Relaxed surfaces of Ir4Ni8PdPt3O32 (Pmm2)

Miller indices refer to the conventional cell with roughly a = 6.2 Å, b = 6.3 Å, c = 12.2 Å. A slab's termination, or an adsorbate's site, needn't be the most stable one. Unless it was free, the lattice is the bulk crystal's, which may come from another functional.

A (010) slab (8 Ir, 16 Ni, 64 O, 2 Pd and 6 Pt atoms, net moment 17.7 μB), relaxed in r2SCAN with the first 40 atoms held:
96
Lattice="6.2141 0 0 0 12.1854 0 0 0 26.1982" pbc="T T F"
O 1.229 0.002 11.529
Ir 3.107 0.006 11.529
O 4.985 0.002 11.529
Ni 0 1.496 11.529
O 1.221 2.97 11.529
Ni 3.107 3.005 11.529
O 4.993 2.97 11.529
Pt 0 4.512 11.529
O 1.217 6.098 11.529
Ir 3.107 6.101 11.529
O 4.997 6.098 11.529
Ni 0 7.613 11.529
O 1.226 9.055 11.529
Ni 3.107 9.095 11.529
O 4.989 9.055 11.529
Pd 0 10.594 11.529
O 3.107 4.547 12.718
O 3.107 10.636 12.718
O 3.107 1.498 12.761
O 3.107 7.591 12.761
O 0 1.496 13.437
O 0 7.607 13.443
O 0 4.548 13.477
O 0 10.628 13.488
Ni 3.107 1.501 14.668
Ni 0 3.016 14.668
O 1.878 2.983 14.668
O 4.336 2.983 14.668
Pt 3.107 4.514 14.668
Ir 0 6.105 14.668
O 1.883 6.089 14.668
O 4.331 6.089 14.668
Ni 3.107 7.598 14.668
Ni 0 9.112 14.668
O 1.879 9.073 14.668
O 4.335 9.073 14.668
Pt 3.107 10.604 14.668
Ir 0 12.182 14.668
O 1.882 12.171 14.668
O 4.332 12.171 14.668
O 0 1.491 7.197
O 0 4.558 7.204
O 0 7.603 7.198
O 0 10.644 7.182
O 1.889 2.965 8.18
O 4.325 2.965 8.18
O 1.891 9.054 8.169
O 4.324 9.054 8.169
O 1.9 6.084 8.328
O 4.314 6.084 8.328
Ir 0 12.16 8.345
Ni 0 3.011 8.364
Pt 3.107 4.485 8.402
Ir 0 6.078 8.354
Ni 0 9.096 8.355
Pt 3.107 10.57 8.405
O 1.898 12.167 8.353
O 4.316 12.167 8.353
Ni 3.107 1.506 8.475
Ni 3.107 7.598 8.461
O 0 10.57 9.536
O 0 1.527 9.589
O 0 4.49 9.56
O 0 7.619 9.583
O 3.107 1.511 10.347
O 3.107 4.555 10.332
O 3.107 7.602 10.341
O 3.107 10.647 10.334
O 0 7.619 15.848
O 0 1.51 15.853
O 0 4.558 15.87
O 0 10.635 15.854
O 3.107 1.539 16.617
O 3.107 4.499 16.645
O 3.107 7.634 16.61
O 3.107 10.595 16.645
Ni 0 1.515 17.734
Ni 0 7.644 17.727
Ir 3.107 0.005 17.848
Ni 3.107 3.026 17.832
Pt 0 4.507 17.796
Ir 3.107 6.098 17.844
Ni 3.107 9.116 17.824
Pd 0 10.601 17.822
O 1.215 0.02 17.905
O 4.999 0.02 17.905
O 1.204 6.111 17.869
O 5.01 6.111 17.869
O 1.213 2.979 18.013
O 5.001 2.979 18.013
O 1.222 9.065 18.024
O 4.992 9.065 18.024
O 3.107 1.543 18.997
O 3.107 4.566 18.993
O 3.107 7.628 18.991
O 3.107 10.65 18.99

A (100) slab (8 Ir, 16 Ni, 64 O, 2 Pd and 6 Pt atoms, net moment 17.1 μB), relaxed in r2SCAN with the first 40 atoms held:
96
Lattice="6.2771 0 0 0 12.1854 0 0 0 26.7444" pbc="T T F"
O 1.95 1.55 11.493
O 4.327 1.55 11.493
Pt 0 1.581 11.493
Ni 3.139 3.09 11.493
Ni 0 4.587 11.493
O 1.907 4.595 11.493
O 4.37 4.595 11.493
Ir 3.139 6.084 11.493
O 1.95 7.638 11.493
O 4.327 7.638 11.493
Pt 0 7.671 11.493
Ni 3.139 9.181 11.493
Ni 0 10.685 11.493
O 1.907 10.688 11.493
O 4.37 10.688 11.493
Ir 3.139 12.179 11.493
O 0 0.014 12.717
O 0 3.113 12.72
O 0 6.097 12.717
O 0 9.203 12.722
O 3.139 3.13 13.374
O 3.139 6.087 13.383
O 3.139 9.215 13.379
O 3.139 12.184 13.37
Ir 0 0.003 14.6
O 1.18 1.557 14.6
Pd 3.139 1.591 14.6
O 5.097 1.557 14.6
Ni 0 3.074 14.6
O 1.225 4.579 14.6
Ni 3.139 4.572 14.6
O 5.052 4.579 14.6
Ir 0 6.08 14.6
O 1.191 7.637 14.6
O 5.086 7.637 14.6
Pt 3.139 7.673 14.6
Ni 0 9.169 14.6
O 1.231 10.69 14.6
Ni 3.139 10.69 14.6
O 5.046 10.69 14.6
O 3.139 3.237 7.184
O 3.139 6.11 7.165
O 3.139 9.225 7.208
O 1.175 1.588 8.132
O 5.102 1.588 8.132
O 1.234 10.766 8.131
O 5.043 10.766 8.131
O 1.211 4.624 8.22
O 5.066 4.624 8.22
Pd 3.139 1.685 8.34
Ni 3.139 4.645 8.347
O 1.176 7.668 8.254
O 5.101 7.668 8.254
Ir 0 0.061 8.422
Ni 0 3.108 8.397
Ir 0 6.124 8.437
Pt 3.139 7.649 8.351
Ni 0 9.249 8.403
Ni 3.139 10.63 8.408
O 3.139 12.178 9.524
O 3.139 3.223 9.607
O 3.139 6.07 9.583
O 3.139 9.182 9.63
O 0 0.011 10.253
O 0 3.115 10.283
O 0 6.097 10.266
O 0 9.229 10.292
O 3.139 3.162 15.775
O 3.139 6.082 15.827
O 3.139 9.216 15.774
O 3.139 0.027 15.896
O 0 3.166 16.523
O 0 6.07 16.518
O 0 9.233 16.525
O 0 12.179 16.49
Ni 3.139 3.126 17.625
Ni 3.139 9.208 17.631
Pt 0 1.586 17.717
O 1.958 1.595 17.728
O 4.319 1.595 17.728
Ni 0 4.614 17.749
Ir 3.139 6.117 17.659
Ni 0 10.707 17.712
O 1.917 10.699 17.739
O 4.361 10.699 17.739
Pt 0 7.67 17.762
O 1.963 7.666 17.849
O 4.314 7.666 17.849
Ir 3.139 0.029 17.861
O 1.927 4.612 17.878
O 4.35 4.612 17.878
O 0 0.002 18.871
O 0 3.15 18.904
O 0 6.097 18.92
O 0 9.275 18.906
O 3.139 0.073 19.576

A (010) slab (8 Ir, 16 Ni, 64 O, 2 Pd and 6 Pt atoms, net moment 0.6 μB), relaxed in RPBE with the first 48 atoms held:
96
Lattice="6.3554 0 0 0 12.3462 0 0 0 26.413" pbc="T T F"
O 0 1.492 5.916
O 0 4.616 5.92
O 0 7.656 5.903
O 0 10.794 5.899
O 1.961 2.979 6.866
O 4.394 2.979 6.866
O 1.961 9.152 6.85
O 4.394 9.152 6.85
Ni 0 3.025 7.101
Pt 3.178 4.528 7.142
Ir 0 6.15 7.085
O 1.943 6.158 7.067
O 4.413 6.158 7.067
Ni 0 9.205 7.079
Pt 3.178 10.699 7.138
Ir 0 12.315 7.084
O 1.942 12.327 7.068
O 4.414 12.327 7.068
Ni 3.178 1.517 7.23
Ni 3.178 7.694 7.226
O 0 1.526 8.342
O 0 4.554 8.331
O 0 7.71 8.33
O 0 10.72 8.295
O 3.178 1.547 9.135
O 3.178 4.6 9.144
O 3.178 7.718 9.135
O 3.178 10.764 9.145
O 1.275 0.01 10.354
Ir 3.178 0.012 10.354
O 5.081 0.01 10.354
Ni 0 1.519 10.354
O 1.241 3.015 10.354
Ni 3.178 3.048 10.354
O 5.115 3.015 10.354
Pt 0 4.574 10.354
O 1.256 6.178 10.354
Ir 3.178 6.183 10.354
O 5.099 6.178 10.354
Ni 0 7.711 10.354
O 1.239 9.165 10.354
Ni 3.178 9.204 10.354
O 5.116 9.165 10.354
Pd 0 10.737 10.354
O 3.178 1.528 11.596
O 3.178 4.604 11.567
O 3.178 7.702 11.596
O 3.178 10.768 11.566
O 0 1.52 12.296
O 0 4.603 12.339
O 0 7.707 12.288
O 0 10.767 12.357
Ir 0 0 13.547
Ni 0 3.039 13.505
Ir 0 6.2 13.539
Ni 0 9.248 13.517
Ni 3.178 1.537 13.571
O 1.937 3.01 13.631
O 4.419 3.01 13.631
Pt 3.178 4.569 13.578
O 1.92 6.181 13.576
O 4.436 6.181 13.576
Ni 3.178 7.714 13.582
O 1.93 9.196 13.608
O 4.425 9.196 13.608
Pt 3.178 10.744 13.583
O 1.919 12.344 13.573
O 4.436 12.344 13.573
O 0 4.615 14.746
O 0 7.742 14.746
O 0 10.77 14.742
O 0 1.544 14.757
O 3.178 1.542 15.597
O 3.178 4.565 15.597
O 3.178 7.721 15.601
O 3.178 10.741 15.606
Ni 0 1.525 16.673
Pt 0 4.546 16.747
Ni 0 7.738 16.664
Ir 3.178 0.001 16.846
Ni 3.178 3.045 16.825
O 1.235 6.179 16.827
Ir 3.178 6.165 16.838
O 5.121 6.179 16.827
Ni 3.178 9.211 16.834
Pd 0 10.724 16.811
O 1.247 0.021 16.873
O 5.108 0.021 16.873
O 1.212 2.995 17.033
O 5.143 2.995 17.033
O 1.224 9.15 17.068
O 5.131 9.15 17.068
O 3.178 1.525 18.018
O 3.178 4.638 18.003
O 3.178 7.672 18.021
O 3.178 10.818 18.01

A (010) slab (8 Ir, 16 Ni, 64 O, 2 Pd and 6 Pt atoms, net moment 0.1 μB), relaxed in RPBE with the first 48 atoms held:
96
Lattice="6.3554 0 0 0 12.3462 0 0 0 26.413" pbc="T T F"
O 3.178 1.516 5.913
O 3.178 4.628 5.921
O 3.178 7.668 5.903
O 3.178 10.811 5.919
O 1.225 9.143 6.841
O 5.131 9.143 6.841
O 1.213 2.985 6.873
O 5.142 2.985 6.873
O 1.247 0.013 7.045
O 5.108 0.013 7.045
Ni 3.178 3.038 7.101
Pt 0 4.539 7.145
O 1.235 6.172 7.074
Ir 3.178 6.158 7.084
O 5.121 6.172 7.074
Ni 3.178 9.203 7.092
Pd 0 10.716 7.099
Ir 3.178 12.339 7.085
Ni 0 1.518 7.228
Ni 0 7.728 7.228
O 3.178 1.539 8.34
O 3.178 4.56 8.332
O 3.178 7.712 8.327
O 3.178 10.733 8.328
O 0 1.539 9.137
O 0 4.6 9.149
O 0 7.723 9.14
O 0 10.757 9.163
Ni 3.178 1.527 10.355
Ni 0 3.048 10.355
O 1.932 3.021 10.355
O 4.424 3.021 10.355
Pt 3.178 4.574 10.355
Ir 0 6.184 10.355
O 1.92 6.172 10.355
O 4.435 6.172 10.355
Ni 3.178 7.707 10.355
Ni 0 9.227 10.355
O 1.94 9.184 10.355
O 4.416 9.184 10.355
Pt 3.178 10.739 10.355
Ir 0 12.34 10.355
O 1.916 12.334 10.355
O 4.44 12.334 10.355
O 0 1.518 11.596
O 0 4.605 11.57
O 0 7.702 11.595
O 0 10.768 11.554
O 3.178 1.529 12.278
O 3.178 4.607 12.345
O 3.178 7.698 12.301
O 3.178 10.77 12.348
Ir 3.178 0.03 13.541
Ni 3.178 3.051 13.509
Ni 3.178 9.212 13.515
O 1.271 0.022 13.578
O 5.085 0.022 13.578
Ni 0 1.531 13.577
O 1.241 3.01 13.609
O 5.115 3.01 13.609
Pt 0 4.571 13.581
O 1.254 6.185 13.586
Ir 3.178 6.197 13.554
O 5.101 6.185 13.586
Ni 0 7.721 13.579
Pd 0 10.735 13.592
O 1.252 9.169 13.666
O 5.104 9.169 13.666
O 3.178 1.566 14.751
O 3.178 4.612 14.76
O 3.178 7.727 14.766
O 3.178 10.793 14.76
O 0 1.534 15.587
O 0 4.56 15.601
O 0 7.713 15.623
O 0 10.728 15.646
Ni 3.178 1.528 16.663
Ni 3.178 7.703 16.68
Ni 0 3.034 16.824
Pt 3.178 4.535 16.763
Pt 3.178 10.708 16.764
Ir 0 12.325 16.843
O 1.942 12.337 16.841
O 4.414 12.337 16.841
Ir 0 6.156 16.851
O 1.943 6.163 16.852
O 4.413 6.163 16.852
Ni 0 9.213 16.86
O 1.962 2.987 17.041
O 4.393 2.987 17.041
O 1.962 9.165 17.066
O 4.393 9.165 17.066
O 0 1.503 18.01
O 0 4.617 18.009
O 0 7.659 18.038
O 0 10.81 18.036

A (010) slab with OH added as an adsorbate (1 H, 8 Ir, 16 Ni, 65 O, 2 Pd and 6 Pt atoms, net moment 1.1 μB), relaxed in RPBE with the first 48 atoms held:
98
Lattice="6.3554 0 0 0 12.3462 0 0 0 26.413" pbc="T T F"
O 0 1.492 5.916
O 0 4.616 5.92
O 0 7.656 5.903
O 0 10.794 5.899
O 1.961 2.979 6.866
O 4.394 2.979 6.866
O 1.961 9.152 6.85
O 4.394 9.152 6.85
Ni 0 3.025 7.101
Pt 3.178 4.528 7.142
Ir 0 6.15 7.085
O 1.943 6.158 7.067
O 4.413 6.158 7.067
Ni 0 9.205 7.079
Pt 3.178 10.699 7.138
Ir 0 12.315 7.084
O 1.942 12.327 7.068
O 4.414 12.327 7.068
Ni 3.178 1.517 7.23
Ni 3.178 7.694 7.226
O 0 1.526 8.342
O 0 4.554 8.331
O 0 7.71 8.33
O 0 10.72 8.295
O 3.178 1.547 9.135
O 3.178 4.6 9.144
O 3.178 7.718 9.135
O 3.178 10.764 9.145
O 1.275 0.01 10.354
Ir 3.178 0.012 10.354
O 5.081 0.01 10.354
Ni 0 1.519 10.354
O 1.241 3.015 10.354
Ni 3.178 3.048 10.354
O 5.115 3.015 10.354
Pt 0 4.574 10.354
O 1.256 6.178 10.354
Ir 3.178 6.183 10.354
O 5.099 6.178 10.354
Ni 0 7.711 10.354
O 1.239 9.165 10.354
Ni 3.178 9.204 10.354
O 5.116 9.165 10.354
Pd 0 10.737 10.354
O 3.178 1.528 11.596
O 3.178 4.604 11.567
O 3.178 7.702 11.596
O 3.178 10.768 11.566
O 0.007 1.539 12.303
O 0.011 4.598 12.344
O 0.008 7.694 12.305
O 0.01 10.766 12.352
Ir 0.004 0.001 13.539
Ni 0.004 3.051 13.54
Ir 0.005 6.18 13.549
Ni 0.005 9.243 13.515
O 1.923 -0.001 13.57
Ni 3.181 1.539 13.571
O 1.94 3.017 13.621
O 4.421 3.015 13.588
Pt 3.182 4.572 13.575
O 1.925 6.177 13.58
O 4.44 6.178 13.567
Ni 3.182 7.717 13.58
O 1.935 9.199 13.605
O 4.43 9.199 13.585
Pt 3.183 10.747 13.579
O 4.441 12.345 13.559
O 6.352 1.535 14.745
O 0.007 7.744 14.739
O 6.352 10.767 14.732
O 6.345 4.605 14.789
O 3.194 1.556 15.577
O 3.19 4.586 15.583
O 3.188 7.751 15.588
O 3.191 10.754 15.601
Ni 0.005 1.55 16.648
Ni 0.008 7.768 16.656
Ir 3.185 0.018 16.835
Ni 3.185 3.068 16.798
Pt 0.006 4.592 16.833
O 1.251 6.219 16.786
Ir 3.186 6.196 16.822
O 5.12 6.22 16.76
Ni 3.187 9.234 16.829
Pd 0.009 10.744 16.804
O 1.259 0.035 16.85
O 5.115 0.038 16.866
O 1.221 3.004 16.934
O 5.14 2.994 17.005
O 1.233 9.173 17.066
O 5.14 9.173 17.068
O 3.177 1.547 17.999
O 3.201 4.661 17.978
O 3.186 7.691 18.01
O 3.184 10.84 18.006
O 6.334 4.754 18.791
H 5.729 4.054 19.108

A (010) slab with OH added as an adsorbate (1 H, 8 Ir, 16 Ni, 65 O, 2 Pd and 6 Pt atoms, net moment 0.8 μB), relaxed in RPBE with the first 48 atoms held:
98
Lattice="6.3554 0 0 0 12.3462 0 0 0 26.413" pbc="T T F"
O 3.178 1.516 5.913
O 3.178 4.628 5.921
O 3.178 7.668 5.903
O 3.178 10.811 5.919
O 1.225 9.143 6.841
O 5.131 9.143 6.841
O 1.213 2.985 6.873
O 5.142 2.985 6.873
O 1.247 0.013 7.045
O 5.108 0.013 7.045
Ni 3.178 3.038 7.101
Pt 0 4.539 7.145
O 1.235 6.172 7.074
Ir 3.178 6.158 7.084
O 5.121 6.172 7.074
Ni 3.178 9.203 7.092
Pd 0 10.716 7.099
Ir 3.178 12.339 7.085
Ni 0 1.518 7.228
Ni 0 7.728 7.228
O 3.178 1.539 8.34
O 3.178 4.56 8.332
O 3.178 7.712 8.327
O 3.178 10.733 8.328
O 0 1.539 9.137
O 0 4.6 9.149
O 0 7.723 9.14
O 0 10.757 9.163
Ni 3.178 1.527 10.355
Ni 0 3.048 10.355
O 1.932 3.021 10.355
O 4.424 3.021 10.355
Pt 3.178 4.574 10.355
Ir 0 6.184 10.355
O 1.92 6.172 10.355
O 4.435 6.172 10.355
Ni 3.178 7.707 10.355
Ni 0 9.227 10.355
O 1.94 9.184 10.355
O 4.416 9.184 10.355
Pt 3.178 10.739 10.355
Ir 0 12.34 10.355
O 1.916 12.334 10.355
O 4.44 12.334 10.355
O 0 1.518 11.596
O 0 4.605 11.57
O 0 7.702 11.595
O 0 10.768 11.554
O 3.186 1.548 12.297
O 3.19 4.601 12.349
O 3.188 7.683 12.319
O 3.185 10.769 12.344
Ir 3.182 0.029 13.54
O 1.242 3.01 13.537
Ni 3.181 3.057 13.55
Ni 3.184 9.206 13.512
O 1.274 0.022 13.565
O 5.09 0.022 13.578
Ni 0.005 1.532 13.583
O 5.121 3.012 13.58
Pt 0.005 4.57 13.579
O 1.26 6.179 13.578
Ir 3.184 6.174 13.562
O 5.107 6.179 13.592
Ni 0.006 7.722 13.576
O 1.258 9.17 13.645
Pd 0.005 10.736 13.587
O 5.108 9.17 13.666
O 3.172 1.554 14.747
O 3.169 4.594 14.798
O 3.186 7.728 14.757
O 3.176 10.788 14.751
O 0.018 1.548 15.563
O 0.014 4.575 15.585
O 0.013 7.741 15.61
O 0.017 10.739 15.639
Ni 3.186 1.549 16.645
Ni 3.188 7.728 16.669
O 1.951 0.006 16.836
O 4.427 0.004 16.822
Ni 0.009 3.054 16.794
Pt 3.186 4.575 16.848
Ir 0.009 6.183 16.833
O 1.943 6.198 16.781
O 4.433 6.197 16.808
Pt 3.189 10.726 16.76
Ir 0.01 12.34 16.831
Ni 0.012 9.233 16.855
O 1.961 2.982 17.015
O 4.404 2.991 16.951
O 1.973 9.183 17.064
O 4.405 9.183 17.06
O 0.002 1.525 17.988
O 0.027 4.635 17.98
O 0.009 7.675 18.024
O 0.008 10.831 18.03
O 3.167 4.729 18.809
H 2.543 4.045 19.121

A (010) slab with O2H added as an adsorbate (1 H, 8 Ir, 16 Ni, 66 O, 2 Pd and 6 Pt atoms, net moment 0.3 μB), relaxed in RPBE with the first 48 atoms held:
99
Lattice="6.3554 0 0 0 12.3462 0 0 0 26.413" pbc="T T F"
O 0 1.492 5.916
O 0 4.616 5.92
O 0 7.656 5.903
O 0 10.794 5.899
O 1.961 2.979 6.866
O 4.394 2.979 6.866
O 1.961 9.152 6.85
O 4.394 9.152 6.85
Ni 0 3.025 7.101
Pt 3.178 4.528 7.142
Ir 0 6.15 7.085
O 1.943 6.158 7.067
O 4.413 6.158 7.067
Ni 0 9.205 7.079
Pt 3.178 10.699 7.138
Ir 0 12.315 7.084
O 1.942 12.327 7.068
O 4.414 12.327 7.068
Ni 3.178 1.517 7.23
Ni 3.178 7.694 7.226
O 0 1.526 8.342
O 0 4.554 8.331
O 0 7.71 8.33
O 0 10.72 8.295
O 3.178 1.547 9.135
O 3.178 4.6 9.144
O 3.178 7.718 9.135
O 3.178 10.764 9.145
O 1.275 0.01 10.354
Ir 3.178 0.012 10.354
O 5.081 0.01 10.354
Ni 0 1.519 10.354
O 1.241 3.015 10.354
Ni 3.178 3.048 10.354
O 5.115 3.015 10.354
Pt 0 4.574 10.354
O 1.256 6.178 10.354
Ir 3.178 6.183 10.354
O 5.099 6.178 10.354
Ni 0 7.711 10.354
O 1.239 9.165 10.354
Ni 3.178 9.204 10.354
O 5.116 9.165 10.354
Pd 0 10.737 10.354
O 3.178 1.528 11.596
O 3.178 4.604 11.567
O 3.178 7.702 11.596
O 3.178 10.768 11.566
O 6.342 1.543 12.309
O 6.344 4.596 12.345
O 6.34 7.696 12.3
O 6.334 10.77 12.352
Ir 6.346 0.005 13.542
Ni 6.346 3.057 13.54
Ir 6.348 6.179 13.548
Ni 6.345 9.246 13.512
O 1.909 0.002 13.556
O 4.428 0.002 13.581
Ni 3.168 1.545 13.565
O 1.926 3.025 13.613
Pt 3.169 4.579 13.591
O 1.91 6.176 13.567
O 4.431 6.175 13.585
Ni 3.169 7.717 13.563
O 1.92 9.201 13.568
O 4.417 9.201 13.623
Pt 3.167 10.749 13.573
O 4.413 3.024 13.654
O 0.001 7.734 14.742
O 0.009 10.767 14.728
O 0.005 1.539 14.751
O 0.001 4.599 14.784
O 3.142 1.559 15.593
O 3.147 4.607 15.618
O 3.136 7.765 15.563
O 3.143 10.755 15.594
Ni 6.328 7.755 16.64
Ni 6.332 1.538 16.662
Ir 3.149 0.001 16.839
O 5.075 0.024 16.848
Ni 3.151 3.01 16.819
Ir 3.153 6.246 16.805
O 5.08 6.216 16.824
Ni 3.146 9.252 16.817
Pd 6.326 10.736 16.799
O 1.222 0.026 16.868
Pt 6.324 4.573 16.864
O 1.22 6.207 16.864
O 1.194 2.976 17.042
O 5.115 2.961 16.989
O 5.099 9.172 17.045
O 1.195 9.173 17.06
O 3.155 1.515 18.015
O 3.153 7.73 17.992
O 3.154 10.815 18
O 3.238 4.59 18.079
H 2.492 4.579 18.723
O 6.164 4.632 18.976
O 0.875 4.678 19.667

A (010) slab with O2H added as an adsorbate (1 H, 8 Ir, 16 Ni, 66 O, 2 Pd and 6 Pt atoms, net moment 2 μB), relaxed in RPBE with the first 48 atoms held:
99
Lattice="6.3554 0 0 0 12.3462 0 0 0 26.413" pbc="T T F"
O 3.178 1.516 5.913
O 3.178 4.628 5.921
O 3.178 7.668 5.903
O 3.178 10.811 5.919
O 1.225 9.143 6.841
O 5.131 9.143 6.841
O 1.213 2.985 6.873
O 5.142 2.985 6.873
O 1.247 0.013 7.045
O 5.108 0.013 7.045
Ni 3.178 3.038 7.101
Pt 0 4.539 7.145
O 1.235 6.172 7.074
Ir 3.178 6.158 7.084
O 5.121 6.172 7.074
Ni 3.178 9.203 7.092
Pd 0 10.716 7.099
Ir 3.178 12.339 7.085
Ni 0 1.518 7.228
Ni 0 7.728 7.228
O 3.178 1.539 8.34
O 3.178 4.56 8.332
O 3.178 7.712 8.327
O 3.178 10.733 8.328
O 0 1.539 9.137
O 0 4.6 9.149
O 0 7.723 9.14
O 0 10.757 9.163
Ni 3.178 1.527 10.355
Ni 0 3.048 10.355
O 1.932 3.021 10.355
O 4.424 3.021 10.355
Pt 3.178 4.574 10.355
Ir 0 6.184 10.355
O 1.92 6.172 10.355
O 4.435 6.172 10.355
Ni 3.178 7.707 10.355
Ni 0 9.227 10.355
O 1.94 9.184 10.355
O 4.416 9.184 10.355
Pt 3.178 10.739 10.355
Ir 0 12.34 10.355
O 1.916 12.334 10.355
O 4.44 12.334 10.355
O 0 1.518 11.596
O 0 4.605 11.57
O 0 7.702 11.595
O 0 10.768 11.554
O 3.164 1.548 12.297
O 3.165 4.601 12.348
O 3.162 7.685 12.315
O 3.164 10.771 12.343
Ir 3.169 0.031 13.54
Ni 3.17 3.062 13.545
Ni 3.166 9.205 13.509
O 1.262 0.025 13.587
O 5.077 0.025 13.564
Ni 6.346 1.539 13.578
O 1.233 3.019 13.611
O 5.106 3.02 13.567
Pt 6.346 4.576 13.593
O 1.248 6.178 13.597
Ir 3.17 6.174 13.561
O 5.091 6.179 13.576
Ni 6.347 7.721 13.562
O 5.095 9.168 13.632
Pd 6.345 10.737 13.58
O 1.243 9.168 13.675
O 3.183 1.555 14.749
O 3.18 10.788 14.746
O 3.179 4.591 14.793
O 3.176 7.716 14.762
O 6.319 1.549 15.578
O 6.323 4.595 15.618
O 6.311 7.751 15.585
O 6.32 10.737 15.631
Ni 3.156 1.533 16.651
Ni 3.151 7.711 16.657
Ni 6.329 2.995 16.812
O 1.899 6.192 16.848
Ir 6.33 6.229 16.817
Ni 6.326 9.248 16.846
Pt 3.15 10.715 16.751
O 1.911 12.338 16.817
O 4.389 12.339 16.84
Ir 6.329 12.322 16.836
Pt 3.147 4.554 16.877
O 4.399 6.183 16.887
O 1.935 2.947 16.986
O 4.375 2.961 17.043
O 1.93 9.18 17.039
O 4.367 9.181 17.055
O 6.334 1.494 18.004
O 6.331 7.711 18.009
O 6.334 10.809 18.028
O 0.061 4.552 18.08
H 5.667 4.524 18.72
O 2.989 4.599 18.989
O 4.059 4.611 19.678

A (010) slab with O2H added as an adsorbate (1 H, 8 Ir, 16 Ni, 66 O, 2 Pd and 6 Pt atoms, net moment 1 μB), relaxed in RPBE with the first 48 atoms held:
99
Lattice="6.3554 0 0 0 12.3462 0 0 0 26.413" pbc="T T F"
O 3.178 1.516 5.913
O 3.178 4.628 5.921
O 3.178 7.668 5.903
O 3.178 10.811 5.919
O 1.225 9.143 6.841
O 5.131 9.143 6.841
O 1.213 2.985 6.873
O 5.142 2.985 6.873
O 1.247 0.013 7.045
O 5.108 0.013 7.045
Ni 3.178 3.038 7.101
Pt 0 4.539 7.145
O 1.235 6.172 7.074
Ir 3.178 6.158 7.084
O 5.121 6.172 7.074
Ni 3.178 9.203 7.092
Pd 0 10.716 7.099
Ir 3.178 12.339 7.085
Ni 0 1.518 7.228
Ni 0 7.728 7.228
O 3.178 1.539 8.34
O 3.178 4.56 8.332
O 3.178 7.712 8.327
O 3.178 10.733 8.328
O 0 1.539 9.137
O 0 4.6 9.149
O 0 7.723 9.14
O 0 10.757 9.163
Ni 3.178 1.527 10.355
Ni 0 3.048 10.355
O 1.932 3.021 10.355
O 4.424 3.021 10.355
Pt 3.178 4.574 10.355
Ir 0 6.184 10.355
O 1.92 6.172 10.355
O 4.435 6.172 10.355
Ni 3.178 7.707 10.355
Ni 0 9.227 10.355
O 1.94 9.184 10.355
O 4.416 9.184 10.355
Pt 3.178 10.739 10.355
Ir 0 12.34 10.355
O 1.916 12.334 10.355
O 4.44 12.334 10.355
O 0 1.518 11.596
O 0 4.605 11.57
O 0 7.702 11.595
O 0 10.768 11.554
O 3.198 1.516 12.29
O 3.198 4.606 12.342
O 3.204 7.703 12.309
O 3.201 10.771 12.347
Ir 3.192 0.008 13.548
Ni 3.192 3.047 13.508
O 1.266 9.176 13.529
O 1.283 0.018 13.561
O 5.101 0.018 13.591
Ni 0.014 1.535 13.575
O 1.254 3.014 13.563
O 5.125 3.015 13.628
Pt 0.014 4.574 13.577
O 1.267 6.185 13.565
Ir 3.191 6.196 13.551
O 5.114 6.185 13.596
Ni 0.015 7.724 13.586
Ni 3.194 9.222 13.552
Pd 0.016 10.739 13.59
O 5.118 9.173 13.675
O 3.178 1.564 14.743
O 3.172 4.61 14.757
O 3.172 7.71 14.766
O 3.184 10.786 14.795
O 0.039 1.566 15.577
O 0.039 4.576 15.595
O 0.056 7.729 15.598
O 0.058 10.753 15.627
Ni 3.206 1.561 16.652
Ni 3.213 7.736 16.665
Ir 0.031 0.014 16.828
O 1.964 0.036 16.838
O 4.452 0.034 16.784
Ni 0.03 3.061 16.819
Pt 3.209 4.564 16.76
Ir 0.034 6.177 16.838
O 4.448 6.187 16.84
Ni 0.036 9.238 16.821
O 1.976 6.186 16.868
Pt 3.208 10.758 16.862
O 1.992 3.014 17.042
O 4.425 3.013 17.026
O 1.99 9.175 17.015
O 4.441 9.168 16.992
O 0.023 1.527 18.001
O 0.027 4.647 18.001
O 0.026 7.694 18.013
O 0.002 10.819 18.011
O 3.245 10.977 18.868
O 3.585 9.826 19.6
H 4.556 9.937 19.715
